Relaxed structures: Immm Na2PtO2(011) on Pna21 ZnSiN2(100)

4 cells of Na2PtO2(011) on 2 of ZnSiN2(100), with [100] along [010]; the film is strained by −0.4% and −3.4% in the plane and +2.5% along its normal. The learned potential PET-MAD placed the film on the substrate, for up to three pairs of terminations. DFT then relaxed up to 6 Å on each side of the interface, with the rest of the substrate held and the rest of the film rigid, and the same atoms of each slab alone.

The interface (56 N, 40 Na, 40 O, 20 Pt, 28 Si and 28 Zn atoms), relaxed in r2SCAN+rVV10:
212
Lattice="0 6.2443 0 -10.0373 0 0 0 0 51.2" pbc="T T F"
N -9.549 5.348 6.817
N -4.53 5.348 6.817
N -9.266 2.506 7.126
N -4.248 2.506 7.126
Zn -7.686 5.465 7.052
Zn -2.667 5.465 7.052
Si -7.652 2.41 7.376
Si -2.633 2.41 7.376
Zn -5.02 0.754 7.644
Zn -0.002 0.754 7.644
N -6.741 3.793 7.594
N -1.723 3.793 7.594
Si -10 3.984 7.669
Si -4.982 3.984 7.669
N -7.02 0.945 7.936
N -2.002 0.945 7.936
N -9.576 4.049 9.42
N -4.557 4.049 9.42
Si -7.542 0.767 9.637
Si -2.523 0.767 9.637
Zn -7.548 3.928 9.62
Zn -2.53 3.928 9.62
N -9.261 0.621 9.701
N -4.242 0.621 9.701
Si -10.021 5.458 10.347
Si -5.003 5.458 10.347
N -6.748 5.623 10.274
N -1.73 5.623 10.274
Zn -10.026 2.342 10.399
Zn -5.007 2.342 10.399
N -7.044 2.179 10.535
N -2.026 2.179 10.535
N -9.561 5.296 12.029
N -4.543 5.296 12.029
Si -7.531 2.341 12.213
Si -2.513 2.341 12.213
Zn -7.528 5.467 12.156
Zn -2.509 5.467 12.156
N -9.267 2.505 12.302
N -4.248 2.505 12.302
N -6.757 3.739 12.884
N -1.739 3.739 12.884
Zn -5.018 0.777 13.029
Zn 0 0.777 13.029
Si -5.022 3.903 12.973
Si -0.003 3.903 12.973
N -7.052 0.948 13.156
N -2.033 0.948 13.156
N -9.561 4.071 14.644
N -4.543 4.071 14.644
Si -7.531 0.781 14.827
Si -2.513 0.781 14.827
Zn -7.528 3.899 14.771
Zn -2.509 3.899 14.771
N -9.267 0.617 14.916
N -4.248 0.617 14.916
N -6.757 5.627 15.498
N -1.739 5.627 15.498
Zn -5.018 2.345 15.644
Zn 0 2.345 15.644
Si -5.022 5.463 15.587
Si -0.003 5.463 15.587
N -7.052 2.174 15.771
N -2.033 2.174 15.771
N -9.561 5.296 17.258
N -4.543 5.296 17.258
Si -7.531 2.341 17.442
Si -2.513 2.341 17.442
Zn -7.528 5.467 17.385
Zn -2.509 5.467 17.385
N -9.267 2.505 17.53
N -4.248 2.505 17.53
N -6.757 3.739 18.113
N -1.739 3.739 18.113
Si -5.022 3.903 18.201
Si -0.003 3.903 18.201
Zn -5.018 0.777 18.258
Zn 0 0.777 18.258
N -7.052 0.948 18.385
N -2.033 0.948 18.385
N -4.548 4.047 19.89
N -9.555 4.079 19.883
Si -2.514 0.782 20.047
Zn -7.528 3.916 19.984
Zn -2.518 3.894 19.981
Si -7.53 0.789 20.052
N -9.271 0.636 20.161
N -4.248 0.586 20.179
N -6.751 5.629 20.709
N -1.729 5.616 20.668
Si -0.004 5.476 20.815
N -7.082 2.21 20.948
Zn -5.037 2.314 20.873
Zn -0.006 2.371 20.888
Si -5.028 5.427 20.852
N -2.041 2.196 20.955
N -9.589 5.346 22.52
Zn -2.51 5.453 22.504
Si -7.527 2.314 22.641
Si -2.496 2.268 22.65
N -4.544 5.202 22.571
Zn -7.524 5.471 22.585
N -4.26 2.402 22.795
N -9.277 2.581 22.866
N -6.795 3.74 23.308
Zn -0.127 0.874 23.395
N -1.798 3.712 23.356
Si -5.111 3.76 23.405
Si -0.118 3.977 23.418
Zn -5.147 0.701 23.463
N -7.08 0.933 23.516
N -2.05 0.852 23.502
Na -2.848 5.13 24.993
Na -7.929 2.892 25.142
O -9.75 4.42 25.128
Na -2.904 1.982 25.245
O -4.7 3.623 25.157
Na -7.929 6.054 25.208
O -4.476 0.37 25.597
O -9.441 1.378 25.765
Pt -5.555 1.945 26.302
Pt -5.575 5.075 26.326
Pt -0.56 6.069 26.325
Pt -0.553 2.942 26.357
O -6.702 3.478 27.022
O -1.752 4.528 26.956
O -6.484 0.403 27.235
O -1.487 1.38 27.251
Na -3.275 0.033 27.711
Na -8.27 1.725 27.769
Na -3.296 3.173 27.81
Na -8.292 4.844 27.808
Na -6.085 3.215 29.247
Na -1.074 4.763 29.21
Na -6.07 0.094 29.367
Na -1.058 1.642 29.374
O -2.629 0.081 29.963
O -7.637 1.655 29.982
O -2.616 3.211 29.982
O -7.633 4.772 29.984
Pt -8.781 0.09 30.634
Pt -3.763 1.651 30.634
Pt -8.781 3.212 30.634
Pt -3.763 4.773 30.634
O -4.9 0.081 31.289
O -9.918 1.642 31.289
O -4.9 3.203 31.289
O -9.918 4.764 31.289
Na -1.404 0.084 31.972
Na -6.423 1.645 31.972
Na -1.404 3.206 31.972
Na -6.423 4.767 31.972
Na -4.208 0.092 33.486
Na -9.227 1.653 33.486
Na -4.208 3.214 33.486
Na -9.227 4.775 33.486
O -0.711 0.097 34.166
O -5.729 1.658 34.166
O -0.711 3.219 34.166
O -5.729 4.78 34.166
Pt -6.867 0.09 34.82
Pt -1.849 1.651 34.82
Pt -6.867 3.212 34.82
Pt -1.849 4.773 34.82
O -2.986 0.081 35.475
O -8.005 1.642 35.475
O -2.986 3.203 35.475
O -8.005 4.764 35.475
Na -9.528 0.084 36.158
Na -4.509 1.645 36.158
Na -9.528 3.206 36.158
Na -4.509 4.767 36.158
Na -2.295 0.092 37.672
Na -7.313 1.653 37.672
Na -2.295 3.214 37.672
Na -7.313 4.775 37.672
O -8.834 0.097 38.352
O -3.815 1.658 38.352
O -8.834 3.219 38.352
O -3.815 4.78 38.352
Pt -4.954 0.09 39.005
Pt -9.972 1.651 39.005
Pt -4.954 3.212 39.005
Pt -9.972 4.773 39.005
O -1.072 0.081 39.661
O -6.091 1.642 39.661
O -1.072 3.203 39.661
O -6.091 4.764 39.661
Na -7.655 0.081 40.329
Na -2.636 1.642 40.329
Na -7.655 3.203 40.329
Na -2.636 4.764 40.329
Na -0.469 0.083 41.842
Na -5.487 1.644 41.842
Na -0.469 3.205 41.842
Na -5.487 4.766 41.842
O -7.058 0.084 42.523
O -2.039 1.645 42.523
O -7.058 3.206 42.523
O -2.039 4.767 42.523
Pt -3.18 0.084 43.189
Pt -8.198 1.645 43.189
Pt -3.18 3.206 43.189
Pt -8.198 4.767 43.189
O -9.328 0.084 43.869
O -4.309 1.646 43.869
O -9.328 3.207 43.869
O -4.309 4.768 43.869
Na -5.828 0.084 44.429
Na -0.809 1.645 44.429
Na -5.828 3.206 44.429
Na -0.809 4.767 44.429

The strained slab of Immm Na2PtO2(011) alone (40 Na, 40 O and 20 Pt atoms), relaxed in r2SCAN+rVV10:
100
Lattice="0 6.2443 0 -10.0373 0 0 0 0 33.6" pbc="T T F"
Na -7.895 0.07 7.181
Na -2.876 1.631 7.181
Na -7.894 3.192 7.181
Na -2.876 4.753 7.181
O -4.388 0.07 7.736
O -9.407 1.631 7.736
O -4.388 3.192 7.737
O -9.407 4.753 7.736
Pt -0.508 0.07 8.405
Pt -5.527 1.631 8.405
Pt -0.508 3.192 8.405
Pt -5.527 4.753 8.405
O -6.667 0.07 9.084
O -1.648 1.631 9.084
O -6.667 3.192 9.084
O -1.648 4.753 9.084
Na -3.219 0.069 9.771
Na -8.237 1.631 9.771
Na -3.219 3.191 9.771
Na -8.238 4.753 9.771
Na -6.068 0.076 11.281
Na -1.05 1.638 11.281
Na -6.068 3.198 11.281
Na -1.05 4.76 11.281
O -2.603 0.077 11.967
O -7.621 1.638 11.967
O -2.603 3.199 11.967
O -7.621 4.76 11.967
Pt -8.772 0.078 12.609
Pt -3.753 1.639 12.609
Pt -8.772 3.2 12.609
Pt -3.753 4.761 12.609
O -4.891 0.07 13.265
O -9.909 1.631 13.265
O -4.891 3.192 13.265
O -9.909 4.753 13.265
Na -1.395 0.072 13.948
Na -6.414 1.634 13.948
Na -1.395 3.195 13.948
Na -6.414 4.756 13.948
Na -4.199 0.08 15.462
Na -9.218 1.641 15.462
Na -4.199 3.202 15.462
Na -9.218 4.763 15.462
O -0.701 0.085 16.142
O -5.72 1.646 16.142
O -0.701 3.207 16.142
O -5.72 4.768 16.142
Pt -6.858 0.078 16.795
Pt -1.839 1.639 16.795
Pt -6.858 3.2 16.795
Pt -1.839 4.761 16.795
O -2.977 0.07 17.45
O -7.995 1.631 17.45
O -2.977 3.192 17.45
O -7.995 4.753 17.45
Na -9.518 0.072 18.134
Na -4.5 1.634 18.134
Na -9.518 3.195 18.134
Na -4.5 4.756 18.134
Na -2.285 0.08 19.648
Na -7.304 1.641 19.648
Na -2.285 3.202 19.648
Na -7.304 4.763 19.648
O -8.825 0.085 20.327
O -3.806 1.646 20.327
O -8.825 3.207 20.327
O -3.806 4.768 20.327
Pt -4.944 0.078 20.981
Pt -9.963 1.639 20.981
Pt -4.944 3.2 20.981
Pt -9.963 4.761 20.981
O -1.063 0.07 21.636
O -6.082 1.631 21.636
O -1.063 3.192 21.636
O -6.082 4.753 21.636
Na -7.645 0.069 22.305
Na -2.627 1.63 22.305
Na -7.645 3.192 22.305
Na -2.627 4.753 22.305
Na -0.459 0.071 23.817
Na -5.478 1.632 23.817
Na -0.459 3.193 23.817
Na -5.478 4.754 23.817
O -7.048 0.072 24.498
O -2.03 1.633 24.498
O -7.048 3.195 24.498
O -2.03 4.756 24.498
Pt -3.17 0.072 25.165
Pt -8.189 1.634 25.165
Pt -3.17 3.195 25.165
Pt -8.189 4.756 25.165
O -9.318 0.073 25.845
O -4.3 1.634 25.845
O -9.318 3.195 25.845
O -4.3 4.756 25.845
Na -5.819 0.072 26.405
Na -0.8 1.633 26.405
Na -5.819 3.194 26.405
Na -0.8 4.756 26.405
